Relaxed point defects in ZnMoN2 (P63mc)

Each is one defect in a periodic cell, named by the atoms that it adds and removes. Nearby atoms may have rearranged, and its site needn't be the most stable one. Unless it was free, the lattice is the bulk crystal's, which may come from another functional.

One N vacancy (Mo24N47Zn24, charge -1, atomic moments summing to 1.8 μB), loosely relaxed in r2SCAN:
95
Lattice="8.7456 5.0493 0 0 10.0986 0 0 0 11.4091" pbc="T T T"
N 1.457 0.841 1.285
N 2.912 3.367 1.288
N 5.826 3.369 1.284
N 1.452 5.892 1.285
N 4.371 5.891 1.283
N 7.286 5.89 1.278
N 2.915 8.416 1.282
N 5.831 8.415 1.285
N 8.743 8.417 1.278
N 4.371 10.94 1.282
N 7.286 10.942 1.283
N 8.743 13.465 1.287
Mo 0.001 1.683 2.608
Mo 2.909 1.68 2.62
Mo 1.45 4.206 2.621
Mo 4.367 4.208 2.618
Mo 7.284 4.213 2.62
Mo 2.911 6.731 2.614
Mo 5.831 6.729 2.619
Mo 1.458 9.261 2.62
Mo 4.374 9.257 2.612
Mo 7.291 9.259 2.621
Mo 5.828 11.784 2.613
Mo 8.742 11.785 2.618
N 1.452 0.843 3.842
N 2.912 3.364 3.827
N 5.828 3.366 3.826
N 1.456 5.892 3.826
N 4.369 5.888 3.826
N 7.291 5.892 3.838
N 0 8.418 3.826
N 2.919 8.412 3.822
N 5.832 8.414 3.824
N 8.744 8.41 3.841
N 4.375 10.939 3.823
N 7.287 10.946 3.827
Zn 1.306 0.921 5.746
Zn 2.904 3.36 5.704
Zn 5.838 3.38 5.706
Zn 1.449 5.873 5.707
Zn 4.392 5.902 5.707
Zn 7.426 5.964 5.745
Zn 8.743 8.25 5.749
Zn -0.001 8.42 5.704
Zn 2.902 8.435 5.703
Zn 5.827 8.416 5.702
Zn 4.347 10.942 5.703
Zn 7.286 10.913 5.707
N 2.911 1.681 6.969
N 1.454 4.207 6.972
N 4.379 4.21 6.98
N 7.286 4.209 6.972
N 0.001 6.725 6.979
N 2.917 6.735 6.978
N 5.836 6.736 6.972
N 7.29 9.249 6.974
N 1.459 9.262 6.97
N 4.366 9.261 6.981
N 5.828 11.78 6.978
Mo 0 3.398 8.324
Mo 2.919 3.366 8.307
Mo 1.465 5.886 8.316
Mo 4.377 5.89 8.315
Mo 7.262 5.878 8.315
Mo 0.003 8.411 8.307
Mo 2.913 8.411 8.317
Mo 5.828 8.417 8.31
Mo 1.487 10.925 8.314
Mo 4.374 10.945 8.318
Mo 7.29 10.941 8.316
Mo 5.839 13.463 8.315
N 0.006 1.68 9.493
N 2.927 1.698 9.531
N 1.48 4.208 9.533
N 4.379 4.207 9.525
N 0.004 6.728 9.525
N 2.919 6.726 9.527
N 5.821 6.746 9.532
N 1.452 9.239 9.529
N 4.369 9.26 9.526
N 7.27 9.262 9.533
N 5.835 11.784 9.527
N 7.301 14.29 9.53
Zn 0.004 1.68 11.375
Zn 2.909 1.688 11.405
Zn 1.455 4.197 11.406
Zn 4.374 4.203 11.402
Zn 7.298 4.217 11.403
Zn 0.005 6.734 11.402
Zn 2.919 6.731 11.404
Zn 5.833 6.737 11.405
Zn 1.451 9.261 11.404
Zn 4.373 9.257 11.402
Zn 7.286 9.254 11.405
Zn 5.833 11.78 11.404

One N vacancy (Mo24N47Zn24, charge -3, atomic moments summing to 1.7 μB), loosely relaxed in r2SCAN:
95
Lattice="8.7456 5.0493 0 0 10.0986 0 0 0 11.4091" pbc="T T T"
Zn 2.809 1.677 0.017
Zn 1.422 4.116 0.022
Zn 4.397 4.22 0.015
Zn 7.351 4.286 0.022
Zn 0.003 6.708 0.014
Zn 2.938 6.73 0.015
Zn 4.379 9.254 0.01
Zn 1.41 9.351 0.018
Zn 5.845 11.764 0.015
N 0.013 3.38 1.341
N 2.917 3.365 1.296
N 1.462 5.886 1.288
N 4.384 5.888 1.285
N 7.281 5.87 1.342
N 0.001 8.414 1.298
N 2.919 8.418 1.285
N 5.841 8.409 1.279
N 1.47 10.932 1.331
N 4.371 10.934 1.285
N 7.296 10.93 1.284
N 5.835 13.462 1.289
Mo 0 1.682 2.568
Mo 1.457 4.209 2.641
Mo 4.376 4.208 2.627
Mo 0.001 6.728 2.627
Mo 2.925 6.733 2.622
Mo 5.835 6.722 2.623
Mo 1.466 9.254 2.632
Mo 4.377 9.253 2.623
Mo 7.298 9.256 2.623
Mo 2.92 11.774 2.631
Mo 5.834 11.771 2.622
Mo 7.285 14.303 2.641
N 1.453 0.843 3.836
N 0.004 3.355 3.837
N 2.926 3.364 3.842
N 1.465 5.894 3.843
N 4.377 5.885 3.841
N 7.299 5.891 3.838
N 0.006 8.405 3.842
N 2.925 8.409 3.839
N 5.83 8.415 3.828
N 4.382 10.934 3.839
N 7.294 10.938 3.841
N 5.829 13.455 3.843
Zn 1.438 0.852 5.713
Zn 2.907 3.372 5.715
Zn 5.83 3.372 5.718
Zn 1.45 5.887 5.718
Zn 4.371 5.899 5.715
Zn 7.31 5.927 5.72
Zn 2.9 8.432 5.714
Zn 5.825 8.417 5.702
Zn 8.724 8.376 5.719
Zn 4.351 10.942 5.714
Zn 7.279 10.936 5.714
Zn 8.733 13.465 5.715
N 2.918 1.696 6.97
N 1.466 4.211 6.973
N 4.365 4.211 6.996
N 2.902 6.734 6.992
N 5.81 6.749 6.968
N 1.448 9.247 6.97
N 4.366 9.261 6.991
N 7.263 9.267 6.967
N 5.821 11.793 6.992
N 8.738 11.786 6.995
N 7.289 14.298 6.974
N 8.739 6.735 7.064
Mo 2.906 3.36 8.335
Mo 5.822 3.371 8.331
Mo 1.45 5.896 8.33
Mo 4.354 5.894 8.323
Mo 7.246 5.883 8.326
Mo 0.002 8.426 8.335
Mo 2.91 8.412 8.327
Mo 5.818 8.423 8.326
Mo 8.731 8.456 8.324
Mo 1.475 10.928 8.316
Mo 4.373 10.946 8.327
Mo 7.274 10.955 8.322
N 1.457 4.221 9.547
N 4.362 4.213 9.544
N 2.905 6.732 9.545
N 5.779 6.739 9.529
N 1.46 9.247 9.547
N 4.366 9.26 9.54
N 7.256 9.297 9.528
N 2.924 11.782 9.546
N 5.824 11.79 9.545
N 8.735 11.788 9.543
N 7.277 14.299 9.548
Zn 8.712 6.755 10.427
Zn 6.05 6.752 11.394
Zn 7.381 9.062 11.394

One N vacancy (Mo24N47Zn24, charge -2, atomic moments summing to 2.6 μB), loosely relaxed in r2SCAN:
95
Lattice="8.7456 5.0493 0 0 10.0986 0 0 0 11.4091" pbc="T T T"
Zn 2.912 1.689 0
Zn 1.451 9.258 0
N 1.457 0.841 1.281
N 2.915 3.369 1.284
N 5.825 3.367 1.279
N 1.454 5.894 1.279
N 4.368 5.892 1.278
N 7.285 5.891 1.276
N 2.914 8.416 1.28
N 5.826 8.417 1.279
N 8.743 8.417 1.276
N 4.371 10.941 1.28
N 7.285 10.943 1.278
N 8.743 13.463 1.284
Mo -0.001 1.682 2.611
Mo 2.911 1.682 2.617
Mo 1.452 4.208 2.613
Mo 4.375 4.212 2.614
Mo 7.284 4.211 2.613
Mo 2.913 6.733 2.614
Mo 5.828 6.73 2.611
Mo 1.456 9.259 2.617
Mo 4.371 9.258 2.611
Mo 7.288 9.259 2.612
Mo 5.83 11.782 2.614
Mo 8.743 11.778 2.614
N -0.001 3.376 3.825
N 2.918 3.37 3.826
N 5.829 3.366 3.829
N 1.457 5.89 3.829
N 4.371 5.89 3.829
N 7.279 5.885 3.825
N 2.915 8.414 3.829
N 5.828 8.416 3.821
N 1.463 10.936 3.832
N 4.373 10.941 3.829
N 7.288 10.941 3.829
N 8.743 13.46 3.826
Zn 1.27 0.944 5.747
Zn 2.891 3.355 5.704
Zn 5.846 3.39 5.709
Zn 1.443 5.863 5.708
Zn 4.4 5.906 5.708
Zn 7.454 5.998 5.739
Zn 8.731 8.214 5.739
Zn 2.891 8.443 5.708
Zn 5.835 8.411 5.701
Zn 4.334 10.945 5.708
Zn 7.287 10.906 5.708
Zn 8.742 13.486 5.703
N 2.9 1.681 6.974
N 1.449 4.199 6.974
N 4.378 4.209 6.978
N 7.292 4.219 6.973
N 0.001 6.727 6.977
N 2.916 6.734 6.97
N 5.844 6.732 6.971
N 7.294 9.247 6.971
N 1.452 9.271 6.973
N 4.371 9.259 6.978
N 5.83 11.781 6.971
Mo 0.001 3.389 8.337
Mo 2.92 3.367 8.31
Mo 1.465 5.886 8.314
Mo 4.373 5.889 8.312
Mo 7.27 5.878 8.339
Mo 0.002 8.411 8.311
Mo 2.916 8.411 8.316
Mo 5.836 8.413 8.309
Mo 4.377 10.942 8.316
Mo 7.289 10.943 8.313
Mo 5.838 13.463 8.314
Mo 1.488 10.921 8.354
N 0.004 1.681 9.508
N 2.941 1.704 9.538
N 1.484 4.21 9.536
N 4.381 4.208 9.525
N 0.004 6.725 9.525
N 2.918 6.726 9.528
N 5.817 6.745 9.535
N 1.454 9.224 9.539
N 4.374 9.256 9.524
N 7.27 9.263 9.534
N 5.836 11.783 9.528
N 7.3 14.282 9.537
Zn 0.006 1.68 11.384
Zn 1.458 4.195 11.406
Zn 4.376 4.203 11.401
Zn 7.3 4.215 11.406
Zn 0.006 6.732 11.401
Zn 2.92 6.734 11.402
Zn 5.832 6.738 11.404
Zn 4.372 9.258 11.4
Zn 7.284 9.254 11.404
Zn 5.832 11.778 11.402

One N vacancy (Mo46N91Zn46, charge +1), loosely relaxed in r2SCAN:
183
Lattice="11.6608 5.0493 0 -2.9152 5.0493 -11.4091 -4.3728 12.6232 0" pbc="T T T"
Zn -2.924 11.779 -11.403
Zn -4.375 14.303 -11.404
Zn 4.374 14.311 -11.403
Zn 7.284 14.308 -11.404
Zn 2.917 16.833 -11.404
Zn 5.828 16.832 -11.405
Zn 4.372 19.356 -11.405
N -1.458 5.89 -10.134
N -2.918 8.418 -10.134
N -0.004 8.415 -10.127
N 2.912 8.414 -10.126
N 5.828 8.413 -10.126
N -4.374 10.938 -10.116
N -1.462 10.94 -10.122
N 1.455 10.94 -10.125
N 4.372 10.939 -10.126
N 7.285 10.938 -10.136
N -2.916 13.463 -10.124
N -0.001 13.465 -10.127
N 2.916 13.464 -10.124
N 5.83 13.462 -10.125
N -4.375 15.989 -10.124
N -1.458 15.987 -10.128
N 1.459 15.988 -10.127
N 4.371 15.988 -10.118
N -2.918 18.513 -10.124
N -0.001 18.513 -10.128
N 2.914 18.515 -10.125
N 5.829 18.517 -10.119
N 4.372 21.038 -10.126
Mo -2.918 6.732 -8.805
Mo -0.005 6.731 -8.793
Mo 2.913 6.73 -8.793
Mo -1.462 9.254 -8.792
Mo 1.454 9.255 -8.793
Mo 4.371 9.255 -8.792
Mo 7.287 9.259 -8.793
Mo -2.917 11.781 -8.787
Mo -0.003 11.781 -8.791
Mo 2.915 11.778 -8.791
Mo 5.831 11.78 -8.792
Mo -4.373 14.307 -8.789
Mo -1.459 14.305 -8.792
Mo 1.456 14.304 -8.792
Mo 4.373 14.303 -8.788
Mo 7.288 14.302 -8.788
Mo -5.833 16.834 -8.791
Mo -2.916 16.83 -8.792
Mo 0 16.831 -8.793
Mo 2.914 16.833 -8.788
Mo 5.831 16.831 -8.786
Mo 1.456 19.356 -8.791
Mo 4.371 19.357 -8.789
N -1.466 5.895 -7.588
N 1.454 5.891 -7.584
N -2.917 8.409 -7.587
N -0.005 8.413 -7.586
N 2.911 8.413 -7.585
N 5.829 8.417 -7.583
N 8.743 8.42 -7.585
N -4.374 10.938 -7.577
N -1.46 10.937 -7.581
N 1.454 10.938 -7.585
N 4.372 10.938 -7.582
N 7.291 10.942 -7.589
N -2.916 13.466 -7.582
N -0.001 13.465 -7.583
N 2.913 13.462 -7.583
N 5.831 13.46 -7.583
N -4.375 15.993 -7.582
N -1.457 15.989 -7.585
N 1.456 15.988 -7.583
N 4.372 15.989 -7.581
N -0.002 18.513 -7.585
N 2.912 18.517 -7.581
N 5.829 18.518 -7.58
Zn -0.012 3.377 -5.706
Zn 1.44 5.886 -5.706
Zn 4.372 5.896 -5.706
Zn -1.583 5.963 -5.695
Zn -2.92 8.278 -5.695
Zn -0.005 8.412 -5.709
Zn 2.913 8.411 -5.708
Zn 5.837 8.436 -5.704
Zn 8.739 8.421 -5.707
Zn -4.364 10.922 -5.702
Zn -1.464 10.922 -5.704
Zn 1.455 10.937 -5.707
Zn 4.39 10.937 -5.704
Zn 7.401 11.014 -5.696
Zn -2.917 13.464 -5.706
Zn -0.005 13.467 -5.705
Zn 2.912 13.463 -5.705
Zn 5.828 13.459 -5.705
Zn -1.453 15.991 -5.707
Zn 1.459 15.993 -5.705
Zn 4.374 15.989 -5.704
Zn 2.913 18.521 -5.704
Zn 5.83 18.512 -5.705
N -1.475 4.249 -4.422
N 1.456 4.209 -4.426
N -0.041 6.728 -4.42
N 2.908 6.733 -4.424
N 5.833 6.741 -4.422
N 8.746 6.744 -4.42
N -1.483 9.225 -4.417
N 1.448 9.25 -4.421
N 4.371 9.257 -4.422
N 7.303 9.297 -4.419
N -2.915 11.78 -4.425
N -0.002 11.775 -4.422
N 2.92 11.779 -4.421
N 5.871 11.775 -4.415
N -4.376 14.311 -4.424
N -1.458 14.307 -4.423
N 1.459 14.306 -4.421
N 4.38 14.302 -4.42
N 7.313 14.272 -4.417
N 0.001 16.834 -4.422
N 2.918 16.834 -4.421
N 5.834 16.827 -4.421
Mo -0.001 3.37 -3.095
Mo 2.914 3.368 -3.091
Mo -1.46 5.892 -3.071
Mo 1.454 5.89 -3.093
Mo 4.372 5.895 -3.091
Mo 7.29 5.895 -3.089
Mo -2.916 8.414 -3.071
Mo -0.023 8.403 -3.093
Mo 2.913 8.415 -3.091
Mo 5.831 8.42 -3.091
Mo 8.746 8.441 -3.094
Mo -1.46 10.938 -3.092
Mo 1.458 10.937 -3.09
Mo 4.376 10.939 -3.092
Mo 7.291 10.942 -3.071
Mo -2.915 13.465 -3.092
Mo 0 13.461 -3.09
Mo 2.918 13.462 -3.089
Mo 5.847 13.455 -3.093
Mo 1.459 15.99 -3.089
Mo 4.376 15.988 -3.089
Mo 7.29 15.988 -3.092
Mo 5.831 18.516 -3.091
N 0 1.686 -1.886
N -1.449 4.223 -1.872
N 1.457 4.209 -1.883
N 4.373 4.21 -1.882
N 7.291 4.21 -1.881
N -0.007 6.718 -1.872
N 2.911 6.732 -1.882
N 5.83 6.737 -1.882
N 8.748 6.744 -1.887
N -1.474 9.257 -1.872
N 1.449 9.251 -1.886
N 4.371 9.256 -1.881
N 7.28 9.271 -1.871
N -2.915 11.782 -1.883
N 0 11.778 -1.881
N 2.918 11.778 -1.882
N 5.838 11.768 -1.872
N 8.747 11.78 -1.871
N -1.458 14.306 -1.882
N 1.459 14.305 -1.882
N 4.382 14.302 -1.885
N 7.303 14.306 -1.873
N 5.834 16.83 -1.883
Zn 0.002 1.686 -0.008
Zn 2.913 1.687 -0.003
Zn 1.454 4.208 -0.003
Zn 4.37 4.212 -0.003
Zn 7.287 4.204 -0.002
Zn 2.91 6.734 -0.002
Zn 5.83 6.736 -0.002
Zn 8.749 6.73 -0.005
Zn 1.46 9.252 -0.005
Zn 4.374 9.26 -0.001
Zn -2.915 11.787 -0.002
Zn -0.001 11.78 -0.002
Zn 2.917 11.778 -0.002
Zn 1.453 14.305 -0.003
Zn 4.369 14.301 -0.004
Zn 5.833 16.829 -0.002

One N vacancy (Mo24N47Zn24, charge +1), loosely relaxed in HSE06:
95
Lattice="8.7456 5.0493 0 0 10.0986 0 0 0 11.4091" pbc="T T T"
Zn 2.912 1.684 0.001
Zn 1.455 4.203 -0.001
Zn 5.835 6.732 0
Zn 1.454 9.261 0.001
Zn 7.29 9.253 0.001
N 2.914 3.369 1.3
N 5.827 3.368 1.301
N 1.453 5.893 1.301
N 4.369 5.891 1.301
N 7.281 5.89 1.294
N 2.914 8.416 1.3
N 5.827 8.417 1.3
N 8.743 8.421 1.295
N 1.459 10.94 1.296
N 4.372 10.939 1.3
N 7.285 10.942 1.302
N 8.742 13.465 1.3
Mo 2.913 1.683 2.614
Mo 1.454 4.208 2.615
Mo 4.37 4.209 2.615
Mo 7.286 4.212 2.615
Mo 2.912 6.733 2.613
Mo 5.83 6.732 2.616
Mo 8.745 6.732 2.6
Mo 1.455 9.261 2.614
Mo 4.371 9.257 2.612
Mo 7.288 9.255 2.615
Mo 5.827 11.784 2.613
Mo 8.742 11.783 2.615
N 1.45 0.847 3.805
N 0 3.357 3.804
N 2.912 3.365 3.808
N 5.831 3.366 3.809
N 1.457 5.891 3.808
N 4.371 5.891 3.809
N 7.295 5.896 3.805
N 2.914 8.415 3.809
N 5.832 8.414 3.807
N 4.373 10.939 3.809
N 7.286 10.94 3.809
N 8.745 13.469 3.808
Zn 1.393 0.876 5.693
Zn 2.908 3.362 5.69
Zn 5.83 3.378 5.693
Zn 1.449 5.884 5.692
Zn 4.376 5.887 5.694
Zn 7.349 5.933 5.692
Zn 8.736 8.345 5.692
Zn 2.911 8.421 5.693
Zn 5.818 8.419 5.69
Zn 4.362 10.938 5.693
Zn 7.287 10.939 5.693
Zn 8.744 13.466 5.691
N 2.884 1.677 7.008
N 1.433 4.182 7.009
N 4.364 4.204 7.003
N 7.298 4.242 7.009
N 2.911 6.733 7.005
N 5.859 6.729 7.011
N 7.304 9.232 7.011
N 1.446 9.288 7.009
N 4.379 9.253 7.003
N 5.829 11.782 7.005
N 8.744 11.792 7.002
Mo 2.897 3.355 8.309
Mo 5.828 3.365 8.31
Mo 1.454 5.891 8.31
Mo 4.367 5.885 8.311
Mo 7.286 5.894 8.326
Mo -0.001 8.437 8.31
Mo 2.918 8.414 8.314
Mo 5.85 8.402 8.31
Mo 8.741 8.42 8.328
Mo 1.467 10.934 8.332
Mo 4.376 10.938 8.313
Mo 7.292 10.946 8.311
N 0.006 1.681 9.512
N 1.439 4.206 9.519
N 4.366 4.202 9.505
N 7.279 4.226 9.517
N 0.001 6.742 9.505
N 2.912 6.727 9.509
N 5.839 6.713 9.52
N 1.471 9.271 9.522
N 4.384 9.25 9.505
N 7.308 9.258 9.521
N 2.911 11.764 9.521
N 5.833 11.785 9.509
Zn 0 1.684 11.398
Zn 4.375 4.206 11.399
Zn 7.291 4.214 11.407
Zn 0.002 6.732 11.399
Zn 2.916 6.731 11.401
Zn 4.374 9.256 11.398
Zn 5.832 11.782 11.401

One N vacancy (Mo24N47Zn24, atomic moments summing to 0.9 μB), relaxed in HSE06:
95
Lattice="8.7456 5.0493 0 0 10.0986 0 0 0 11.4091" pbc="T T T"
Zn 2.915 1.686 0.003
Zn 1.456 9.255 0.003
N 2.912 3.368 1.304
N 5.826 3.37 1.298
N 1.452 5.891 1.298
N 4.37 5.892 1.298
N 7.283 5.889 1.295
N 2.915 8.416 1.304
N 5.827 8.417 1.297
N 8.744 8.42 1.294
N 1.458 10.939 1.303
N 4.371 10.94 1.304
N 7.285 10.941 1.297
N 8.742 13.465 1.304
Mo -0.001 1.683 2.602
Mo 2.91 1.683 2.621
Mo 1.454 4.208 2.614
Mo 4.367 4.209 2.614
Mo 7.285 4.209 2.614
Mo 2.909 6.733 2.612
Mo 5.83 6.732 2.613
Mo 1.456 9.26 2.621
Mo 4.37 9.258 2.615
Mo 7.287 9.257 2.612
Mo 5.827 11.785 2.612
Mo 8.741 11.785 2.614
N 1.445 0.848 3.822
N 2.912 3.367 3.811
N 5.828 3.368 3.808
N 1.454 5.89 3.808
N 4.37 5.891 3.806
N 7.289 5.893 3.803
N 2.918 8.411 3.813
N 5.832 8.414 3.808
N 8.743 8.413 3.803
N 4.377 10.94 3.813
N 7.286 10.941 3.807
N 8.743 13.467 3.811
Zn 1.376 0.887 5.74
Zn 2.903 3.355 5.697
Zn 5.835 3.389 5.695
Zn 1.44 5.873 5.695
Zn 4.372 5.897 5.693
Zn 7.364 5.974 5.699
Zn 8.71 8.306 5.698
Zn 0.002 8.427 5.697
Zn 2.898 8.43 5.703
Zn 5.808 8.426 5.695
Zn 4.351 10.945 5.703
Zn 7.279 10.935 5.694
N 1.43 4.177 6.992
N 4.369 4.213 6.997
N 7.301 4.246 6.992
N 2.909 6.726 7.002
N 5.829 6.741 7.003
N 1.461 9.271 7.008
N 4.371 9.258 7.009
N 7.282 9.252 7.003
N 2.907 11.772 7.008
N 5.833 11.79 7.002
N 8.739 11.783 6.996
Mo 2.91 3.363 8.307
Mo 5.837 3.375 8.306
Mo 1.453 5.881 8.306
Mo 4.371 5.889 8.31
Mo 7.282 5.908 8.304
Mo 0 8.422 8.308
Mo 2.917 8.401 8.323
Mo 5.839 8.41 8.31
Mo 8.729 8.411 8.305
Mo 4.386 10.946 8.322
Mo 7.29 10.943 8.309
Mo 1.508 10.913 8.372
N 0.015 1.674 9.501
N 2.95 1.706 9.533
N 1.45 4.198 9.507
N 4.375 4.211 9.503
N 7.293 4.22 9.507
N 2.911 6.713 9.51
N 5.841 6.716 9.513
N 1.455 9.216 9.532
N 4.38 9.253 9.513
N 7.308 9.256 9.512
N 5.844 11.796 9.51
N 8.744 11.778 9.503
Zn 1.456 4.198 11.396
Zn 4.373 4.204 11.395
Zn 7.296 4.214 11.396
Zn 0.003 6.734 11.394
Zn 2.914 6.729 11.399
Zn 5.839 6.732 11.401
Zn 8.742 6.734 11.388
Zn 4.371 9.258 11.4
Zn 7.292 9.25 11.401
Zn 5.833 11.784 11.399

One N vacancy (Mo24N47Zn24, charge -1, atomic moments summing to 1.8 μB), loosely relaxed in HSE06:
95
Lattice="8.7456 5.0493 0 0 10.0986 0 0 0 11.4091" pbc="T T T"
N 1.456 0.841 1.302
N 2.913 3.367 1.309
N 5.826 3.368 1.302
N 1.453 5.891 1.303
N 4.371 5.89 1.301
N 7.285 5.891 1.299
N 2.915 8.416 1.302
N 5.829 8.416 1.306
N 8.742 8.418 1.299
N 4.37 10.94 1.302
N 7.287 10.941 1.302
N 8.743 13.465 1.308
Mo 0.001 1.683 2.605
Mo 2.909 1.681 2.618
Mo 1.451 4.206 2.619
Mo 4.369 4.209 2.616
Mo 7.285 4.211 2.617
Mo 2.912 6.731 2.613
Mo 5.83 6.729 2.618
Mo 1.457 9.261 2.618
Mo 4.372 9.258 2.614
Mo 7.289 9.259 2.619
Mo 5.828 11.782 2.613
Mo 8.743 11.782 2.616
N 1.45 0.845 3.821
N 2.913 3.365 3.813
N 5.828 3.365 3.81
N 1.457 5.892 3.811
N 4.369 5.89 3.811
N 7.292 5.893 3.816
N -0.001 8.417 3.812
N 2.918 8.412 3.811
N 5.831 8.414 3.812
N 8.744 8.409 3.819
N 4.375 10.94 3.812
N 7.286 10.944 3.812
Zn 1.35 0.896 5.736
Zn 2.907 3.363 5.702
Zn 5.837 3.38 5.701
Zn 1.449 5.873 5.702
Zn 4.389 5.898 5.702
Zn 7.384 5.947 5.729
Zn 8.738 8.299 5.735
Zn 2.9 8.431 5.703
Zn 5.824 8.418 5.703
Zn 4.349 10.944 5.703
Zn 7.287 10.919 5.703
Zn 8.744 13.465 5.701
N 1.456 4.213 6.992
N 4.379 4.212 7
N 7.283 4.205 6.991
N 0 6.725 7
N 2.915 6.732 7.001
N 5.825 6.733 6.995
N 1.463 9.254 6.993
N 4.367 9.26 7.002
N 7.286 9.262 6.997
N 2.92 11.78 6.992
N 5.829 11.783 7.001
Mo 0.004 3.398 8.32
Mo 2.92 3.369 8.307
Mo 1.465 5.888 8.315
Mo 4.375 5.892 8.314
Mo 7.263 5.873 8.31
Mo 0.001 8.41 8.307
Mo 2.913 8.409 8.319
Mo 5.831 8.415 8.31
Mo 1.491 10.923 8.325
Mo 4.376 10.945 8.319
Mo 7.286 10.941 8.315
Mo 5.839 13.464 8.314
N 0.004 1.681 9.48
N 2.935 1.703 9.519
N 1.482 4.21 9.519
N 4.379 4.208 9.51
N 0.002 6.728 9.51
N 2.919 6.726 9.515
N 5.822 6.746 9.516
N 1.451 9.231 9.518
N 4.372 9.257 9.512
N 7.269 9.261 9.518
N 5.835 11.785 9.514
N 7.3 14.289 9.516
Zn 0.001 1.682 11.37
Zn 2.91 1.687 11.4
Zn 1.456 4.199 11.4
Zn 4.373 4.204 11.396
Zn 7.296 4.215 11.399
Zn 0.004 6.734 11.396
Zn 2.918 6.731 11.398
Zn 5.835 6.736 11.398
Zn 1.452 9.259 11.4
Zn 4.374 9.257 11.396
Zn 7.286 9.253 11.399
Zn 5.833 11.78 11.398

One N vacancy (Mo24N47Zn24, charge -2, atomic moments summing to 2.6 μB), relaxed in HSE06:
95
Lattice="8.7456 5.0493 0 0 10.0986 0 0 0 11.4091" pbc="T T T"
N 2.915 3.369 1.304
N 5.825 3.366 1.298
N 1.454 5.894 1.298
N 4.369 5.89 1.298
N 7.283 5.89 1.293
N 2.914 8.417 1.298
N 5.826 8.418 1.3
N 8.743 8.42 1.293
N 1.458 10.939 1.296
N 4.371 10.941 1.298
N 7.286 10.943 1.298
N 8.743 13.463 1.303
Mo -0.001 1.683 2.603
Mo 2.911 1.682 2.614
Mo 1.451 4.208 2.613
Mo 4.372 4.21 2.615
Mo 7.284 4.212 2.613
Mo 2.914 6.734 2.613
Mo 5.829 6.73 2.612
Mo 1.457 9.26 2.614
Mo 4.371 9.258 2.612
Mo 7.288 9.258 2.612
Mo 5.828 11.781 2.613
Mo 8.743 11.78 2.615
N -0.001 3.376 3.804
N 2.916 3.368 3.812
N 5.829 3.366 3.812
N 1.457 5.891 3.812
N 4.371 5.89 3.813
N 7.279 5.885 3.804
N 2.914 8.415 3.813
N 5.827 8.417 3.809
N 1.464 10.936 3.808
N 4.372 10.94 3.813
N 7.287 10.941 3.813
N 8.744 13.462 3.812
Zn 1.285 0.937 5.739
Zn 2.891 3.356 5.702
Zn 5.849 3.393 5.704
Zn 1.442 5.859 5.704
Zn 4.403 5.904 5.704
Zn 7.443 5.989 5.734
Zn 8.735 8.228 5.734
Zn 2.888 8.444 5.704
Zn 5.838 8.41 5.7
Zn 4.333 10.947 5.704
Zn 7.291 10.905 5.704
Zn 8.741 13.487 5.701
N 2.904 1.682 6.996
N 1.45 4.2 6.997
N 4.378 4.21 6.998
N 7.291 4.218 6.997
N 0.001 6.727 6.998
N 2.917 6.733 6.989
N 5.844 6.732 6.995
N 7.295 9.245 6.995
N 1.453 9.268 6.996
N 4.371 9.258 6.997
N 5.83 11.78 6.989
Mo 0.002 3.395 8.345
Mo 2.92 3.368 8.309
Mo 1.467 5.889 8.313
Mo 4.373 5.892 8.312
Mo 7.263 5.875 8.345
Mo 0.001 8.411 8.309
Mo 2.915 8.41 8.314
Mo 5.833 8.414 8.31
Mo 1.492 10.92 8.347
Mo 4.378 10.943 8.314
Mo 7.287 10.94 8.312
Mo 5.837 13.458 8.313
N 0.006 1.679 9.502
N 2.944 1.705 9.525
N 1.49 4.215 9.525
N 4.381 4.208 9.508
N 0.004 6.725 9.508
N 2.919 6.728 9.513
N 5.812 6.749 9.524
N 1.453 9.222 9.525
N 4.372 9.257 9.508
N 7.264 9.265 9.523
N 5.835 11.781 9.513
N 7.298 14.275 9.525
Zn 0.003 1.682 11.383
Zn 2.914 1.689 11.402
Zn 1.46 4.2 11.401
Zn 4.374 4.204 11.394
Zn 0.005 6.733 11.394
Zn 2.919 6.733 11.396
Zn 5.83 6.738 11.4
Zn 1.452 9.256 11.402
Zn 4.373 9.257 11.393
Zn 7.283 9.255 11.4
Zn 5.832 11.779 11.396
Zn 7.297 14.309 11.401
